Relaxed surfaces of Ge4Te3Se (P2/c)

Miller indices refer to the conventional cell with roughly a = 7.3 Å, b = 8.6 Å, c = 7.3 Å, beta = 109.7°. A slab's termination, or an adsorbate's site, needn't be the most stable one. Unless it was free, the lattice is the bulk crystal's, which may come from another functional.

A (010) slab with C added as an adsorbate (1 C, 8 Ge, 2 Se and 6 Te atoms), relaxed in RPBE with the first 8 atoms held:
17
Lattice="7.3479 0 0 -2.6036 6.8826 0 0 0 21.0897" pbc="T T F"
Te -1.953 5.162 5.916
Se 3.023 1.721 6.095
Ge 0.545 3.446 6.263
Ge 2.897 6.877 6.263
Ge 1.915 0.083 7.761
Ge 4.131 3.359 7.761
Te -0.651 1.721 8.091
Te 1.721 5.162 8.153
Te 3.045 1.678 10.617
Ge 5.331 0.121 10.853
Te -1.914 5.158 10.977
Ge 0.766 3.584 11.082
C -1.804 6.562 12.716
Te -0.457 1.54 12.786
Se 1.778 5.415 12.753
Ge 2.56 0.608 13.158
Ge 4.528 4.952 13.502

A (010) slab with C added as an adsorbate (1 C, 8 Ge, 2 Se and 6 Te atoms), relaxed in RPBE with the first 8 atoms held:
17
Lattice="7.3479 0 0 -2.6036 6.8826 0 0 0 21.0897" pbc="T T F"
Te -1.953 5.162 5.916
Se 3.023 1.721 6.095
Ge 0.545 3.446 6.263
Ge 2.897 6.877 6.263
Ge 1.915 0.083 7.761
Ge 4.131 3.359 7.761
Te -0.651 1.721 8.091
Te 1.721 5.162 8.153
Te 3.169 0.918 13.051
Te -1.848 4.894 13.475
Ge 1.128 2.683 13.875
Ge 3.207 6.461 14.191
Ge 4.197 2.798 14.801
C 2.443 3.562 15
Ge -0.552 6.52 15.299
Te -0.325 1.379 15.834
Se 2.19 5.101 16.048

A (010) slab with C added as an adsorbate (1 C, 8 Ge, 2 Se and 6 Te atoms), relaxed in RPBE with the first 8 atoms held:
17
Lattice="7.3479 0 0 -2.6036 6.8826 0 0 0 21.0897" pbc="T T F"
Te -1.953 5.162 5.916
Se 3.023 1.721 6.095
Ge 0.545 3.446 6.263
Ge 2.897 6.877 6.263
Ge 1.915 0.083 7.761
Ge 4.131 3.359 7.761
Te -0.651 1.721 8.091
Te 1.721 5.162 8.153
Te -2.028 5.782 13.115
Te 2.846 2.86 13.599
Ge 5.885 0.656 13.992
Ge 0.59 4.468 14.321
Ge 1.574 0.735 14.949
C -0.199 1.433 15.242
Ge 4.095 4.586 15.382
Se 1.869 6.181 15.649
Te -0.453 3.104 16.445

A (010) slab with C added as an adsorbate (1 C, 8 Ge, 2 Se and 6 Te atoms), relaxed in RPBE with the first 8 atoms held:
17
Lattice="7.3479 0 0 -2.6036 6.8826 0 0 0 21.0897" pbc="T T F"
Te -1.953 5.162 5.916
Se 3.023 1.721 6.095
Ge 0.545 3.446 6.263
Ge 2.897 6.877 6.263
Ge 1.915 0.083 7.761
Ge 4.131 3.359 7.761
Te -0.651 1.721 8.091
Te 1.721 5.162 8.153
Te 2.922 1.799 10.544
Te 5.274 5.209 10.558
Ge 5.022 0.23 11.249
Ge 0.124 3.795 11.277
Ge 4.021 3.555 12.355
Ge 1.151 0.439 12.57
Se 1.027 5.627 13.143
Te 6.294 1.968 13.208
C -0.335 6.607 13.884

A (010) slab with C added as an adsorbate (1 C, 8 Ge, 2 Se and 6 Te atoms, net moment 1.8 μB), relaxed in RPBE with the first 8 atoms held:
17
Lattice="7.3479 0 0 -2.6036 6.8826 0 0 0 21.0897" pbc="T T F"
Te -1.953 5.162 5.916
Se 3.023 1.721 6.095
Ge 0.545 3.446 6.263
Ge 2.897 6.877 6.263
Ge 1.915 0.083 7.761
Ge 4.131 3.359 7.761
Te -0.651 1.721 8.091
Te 1.721 5.162 8.153
Te -1.922 5.213 10.525
Te 3.035 1.72 10.554
Ge 5.275 0.17 11.068
Ge 0.381 3.671 11.054
Ge 1.816 0.023 12.426
Ge 3.771 3.866 12.381
Se 1.405 5.424 12.731
Te 6.429 1.981 13.067
C 5.067 3.401 13.744

A (010) slab (8 Ge, 2 Se and 6 Te atoms), relaxed in RPBE with the first 8 atoms held:
16
Lattice="7.3479 0 0 -2.6036 6.8826 0 0 0 21.0897" pbc="T T F"
Te -1.953 5.162 5.916
Se 3.023 1.721 6.095
Ge 0.545 3.446 6.263
Ge 2.897 6.877 6.263
Ge 1.915 0.083 7.761
Ge 4.131 3.359 7.761
Te -0.651 1.721 8.091
Te 1.721 5.162 8.153
Te 3.117 1.828 10.415
Ge 5.698 0.065 10.896
Ge 0.942 3.401 10.979
Te -1.923 5.215 11.1
Ge 2.147 0.298 12.455
Se 1.786 5.306 12.588
Te -0.605 1.616 12.961
Ge 4.203 5.687 13.527
